Relaxed structures from a DFT study of a kink in the step along [1-11] on the (110) surface of Mo (Im-3m); unreconstructed

They can include metastable forms, forms that only their symmetry keeps from distorting, and reference structures, such as a clean host or a free molecule. Many lattices were held, and may come from another functional.

A slab (88 Mo atoms), relaxed in PBEsol:
88
Lattice="12.0133 0 0 1.0181 9.1966 0 0 0 24.1" pbc="T T F"
Mo 10.013 3.321 6.264
Mo 7.466 3.888 6.363
Mo 4.803 4.449 6.496
Mo 2.159 5.021 6.621
Mo 11.472 5.513 6.74
Mo 8.822 6.077 6.843
Mo 6.172 6.612 6.965
Mo 3.53 7.185 7.099
Mo 0.894 7.765 7.245
Mo 10.263 8.308 7.349
Mo 7.626 8.856 7.483
Mo 3.975 0.213 7.62
Mo 1.323 0.761 7.757
Mo 10.672 1.358 7.832
Mo 8.018 1.868 7.934
Mo 5.384 2.437 8.053
Mo 2.733 3.003 8.204
Mo 12.145 3.547 8.313
Mo 9.476 4.123 8.527
Mo 6.843 4.683 8.666
Mo 4.191 5.244 8.794
Mo 1.542 5.808 8.919
Mo 10.897 6.36 9.063
Mo 8.245 6.94 9.207
Mo 5.596 7.497 9.346
Mo 2.956 8.057 9.486
Mo 12.329 8.6 9.622
Mo 9.694 9.157 9.75
Mo 6.022 0.529 9.895
Mo 3.38 1.092 10.023
Mo 0.723 1.638 10.155
Mo 10.093 2.195 10.302
Mo 7.44 2.749 10.443
Mo 4.797 3.313 10.577
Mo 2.144 3.87 10.709
Mo 11.523 4.431 10.857
Mo 8.87 5 11.032
Mo 6.222 5.56 11.161
Mo 3.563 6.114 11.3
Mo 0.915 6.677 11.439
Mo 10.278 7.234 11.578
Mo 7.631 7.804 11.704
Mo 4.983 8.36 11.841
Mo 2.34 8.921 11.978
Mo 10.692 0.276 12.122
Mo 8.049 0.837 12.259
Mo 5.4 1.393 12.396
Mo 2.753 1.963 12.522
Mo 12.116 2.52 12.661
Mo 9.469 3.083 12.8
Mo 6.809 3.637 12.939
Mo 4.161 4.197 13.068
Mo 1.509 4.766 13.243
Mo 10.888 5.327 13.391
Mo 8.235 5.884 13.523
Mo 5.591 6.448 13.657
Mo 2.939 7.002 13.798
Mo 12.308 7.558 13.945
Mo 9.651 8.105 14.077
Mo 7.009 8.667 14.205
Mo 3.337 0.039 14.35
Mo 0.703 0.597 14.478
Mo 10.075 1.14 14.614
Mo 7.435 1.7 14.754
Mo 4.786 2.257 14.893
Mo 2.134 2.836 15.037
Mo 11.49 3.388 15.181
Mo 8.84 3.953 15.306
Mo 6.189 4.513 15.434
Mo 3.555 5.074 15.573
Mo 0.887 5.65 15.787
Mo 10.298 6.193 15.896
Mo 7.648 6.76 16.047
Mo 5.014 7.329 16.166
Mo 2.359 7.839 16.268
Mo 11.709 8.435 16.343
Mo 9.057 8.984 16.48
Mo 5.405 0.341 16.617
Mo 2.768 0.889 16.751
Mo 12.137 1.431 16.855
Mo 9.501 2.012 17.001
Mo 6.859 2.585 17.135
Mo 4.21 3.119 17.257
Mo 1.559 3.684 17.36
Mo 10.872 4.175 17.479
Mo 8.228 4.748 17.604
Mo 5.566 5.309 17.737
Mo 3.018 5.876 17.836

A slab (71 Mo atoms), relaxed in PBEsol:
71
Lattice="10.2558 0 0 -3.1006 8.7178 0 0 0 24" pbc="T T F"
Mo 1.493 3.416 6.231
Mo 4.023 4.016 6.381
Mo 6.689 4.686 6.538
Mo -0.992 5.304 6.688
Mo 1.647 5.905 6.809
Mo 4.253 6.542 6.962
Mo 6.897 7.212 7.126
Mo -0.738 7.856 7.268
Mo 1.887 8.521 7.449
Mo 7.627 0.459 7.623
Mo 0.001 1.098 7.743
Mo 2.619 1.765 7.848
Mo 5.228 2.395 8.022
Mo 7.868 3.06 8.205
Mo 0.238 3.709 8.381
Mo 2.893 4.386 8.603
Mo 5.516 5.042 8.747
Mo 8.128 5.696 8.933
Mo 0.486 6.341 9.103
Mo 3.11 7.002 9.267
Mo 5.731 7.661 9.422
Mo -1.899 8.313 9.58
Mo 3.83 0.238 9.75
Mo 6.463 0.888 9.93
Mo 9.083 1.546 10.105
Mo 1.45 2.196 10.279
Mo 4.078 2.838 10.448
Mo 6.695 3.486 10.612
Mo -0.942 4.146 10.808
Mo 1.677 4.803 10.985
Mo 4.305 5.454 11.157
Mo 6.925 6.112 11.318
Mo -0.712 6.767 11.5
Mo 1.908 7.417 11.665
Mo 4.532 8.068 11.835
Mo 0 0 12
Mo 2.623 0.65 12.165
Mo 5.247 1.3 12.335
Mo 7.867 1.951 12.5
Mo 0.23 2.605 12.682
Mo 2.85 3.264 12.843
Mo 5.478 3.915 13.015
Mo 8.098 4.572 13.192
Mo 0.46 5.232 13.388
Mo 3.078 5.88 13.552
Mo 5.705 6.521 13.721
Mo -1.928 7.172 13.895
Mo 0.693 7.829 14.07
Mo 3.326 8.48 14.25
Mo 9.054 0.404 14.42
Mo 1.424 1.057 14.578
Mo 4.045 1.715 14.733
Mo 6.669 2.377 14.897
Mo -0.973 3.022 15.067
Mo 1.639 3.676 15.253
Mo 4.262 4.332 15.397
Mo 6.917 5.009 15.619
Mo -0.713 5.658 15.795
Mo 1.927 6.323 15.978
Mo 4.536 6.953 16.152
Mo 7.154 7.62 16.257
Mo -0.471 8.259 16.377
Mo 5.269 0.197 16.551
Mo 7.893 0.862 16.732
Mo 0.258 1.506 16.874
Mo 2.902 2.176 17.038
Mo 5.508 2.813 17.191
Mo 8.147 3.413 17.312
Mo 0.466 4.032 17.462
Mo 3.132 4.702 17.619
Mo 5.663 5.302 17.769

A slab (67 Mo atoms), relaxed in PBEsol:
67
Lattice="12.0133 0 0 1.0181 9.1966 0 0 0 21.1" pbc="T T F"
Mo 5.227 0.019 6.238
Mo 2.669 0.584 6.337
Mo 12.021 1.141 6.468
Mo 9.366 1.706 6.588
Mo 6.669 2.208 6.698
Mo 4.019 2.779 6.802
Mo 1.375 3.318 6.924
Mo 10.752 3.882 7.062
Mo 8.116 4.454 7.203
Mo 5.47 5.001 7.309
Mo 2.829 5.562 7.439
Mo 12.213 6.113 7.567
Mo 9.554 6.652 7.688
Mo 6.9 7.231 7.775
Mo 4.252 7.751 7.881
Mo 1.624 8.318 8.003
Mo 10.99 8.875 8.146
Mo 7.367 0.215 8.265
Mo 4.692 0.798 8.498
Mo 2.058 1.361 8.633
Mo 11.416 1.919 8.754
Mo 8.766 2.478 8.876
Mo 6.109 3.031 9.013
Mo 3.462 3.602 9.162
Mo 0.816 4.156 9.3
Mo 10.193 4.717 9.434
Mo 7.551 5.277 9.565
Mo 4.909 5.831 9.697
Mo 2.257 6.399 9.829
Mo 11.623 6.961 9.948
Mo 8.969 7.508 10.077
Mo 6.315 8.079 10.261
Mo 3.666 8.634 10.415
Mo 0 0 10.55
Mo 9.366 0.562 10.685
Mo 6.717 1.118 10.839
Mo 4.062 1.689 11.023
Mo 1.408 2.235 11.152
Mo 10.774 2.798 11.271
Mo 8.123 3.366 11.403
Mo 5.48 3.92 11.535
Mo 2.838 4.48 11.666
Mo 12.215 5.04 11.8
Mo 9.569 5.595 11.938
Mo 6.923 6.166 12.087
Mo 4.266 6.719 12.224
Mo 1.615 7.277 12.346
Mo 10.973 7.835 12.467
Mo 8.34 8.398 12.602
Mo 5.664 8.982 12.835
Mo 2.041 0.321 12.954
Mo 11.408 0.879 13.097
Mo 8.779 1.445 13.219
Mo 6.131 1.965 13.325
Mo 3.477 2.544 13.412
Mo 0.819 3.084 13.533
Mo 10.203 3.635 13.661
Mo 7.562 4.195 13.791
Mo 4.916 4.743 13.897
Mo 2.279 5.315 14.038
Mo 11.657 5.879 14.176
Mo 9.012 6.418 14.298
Mo 6.363 6.989 14.402
Mo 3.665 7.49 14.512
Mo 1.011 8.055 14.632
Mo 10.363 8.612 14.763
Mo 7.805 9.178 14.862

A slab (54 Mo atoms), relaxed in PBEsol:
54
Lattice="10.2558 0 0 -3.1006 8.7178 0 0 0 21.1" pbc="T T F"
Mo 6.364 0.24 6.252
Mo 8.899 0.85 6.403
Mo 1.286 1.516 6.559
Mo 3.877 2.153 6.709
Mo 6.514 2.746 6.823
Mo -1.133 3.391 6.97
Mo 1.498 4.057 7.129
Mo 4.119 4.698 7.264
Mo 6.746 5.361 7.446
Mo -0.866 6.02 7.616
Mo 1.771 6.653 7.749
Mo 4.407 7.32 7.864
Mo 7.018 7.945 8.021
Mo -0.601 8.611 8.198
Mo 5.126 0.542 8.388
Mo 7.777 1.218 8.617
Mo 0.148 1.874 8.764
Mo 2.766 2.522 8.95
Mo 5.382 3.165 9.118
Mo 8.003 3.825 9.269
Mo 0.367 4.479 9.421
Mo 2.988 5.131 9.571
Mo 5.616 5.777 9.744
Mo -2.006 6.437 9.913
Mo 0.611 7.094 10.091
Mo 3.233 7.748 10.288
Mo 5.85 8.393 10.477
Mo 1.305 0.325 10.623
Mo 3.922 0.97 10.812
Mo 6.544 1.623 11.009
Mo 9.161 2.281 11.187
Mo 1.539 2.94 11.356
Mo 4.167 3.587 11.529
Mo 6.788 4.239 11.679
Mo -0.848 4.893 11.831
Mo 1.774 5.552 11.982
Mo 4.389 6.196 12.15
Mo 7.008 6.844 12.336
Mo -0.621 7.5 12.483
Mo 2.029 8.175 12.712
Mo 7.756 0.107 12.902
Mo 0.137 0.773 13.079
Mo 2.748 1.398 13.236
Mo 5.384 2.065 13.351
Mo 8.021 2.698 13.484
Mo 0.409 3.357 13.654
Mo 3.036 4.02 13.836
Mo 5.657 4.661 13.971
Mo 8.288 5.327 14.13
Mo 0.641 5.972 14.277
Mo 3.278 6.565 14.391
Mo 5.869 7.202 14.541
Mo -1.744 7.868 14.697
Mo 0.792 8.477 14.848
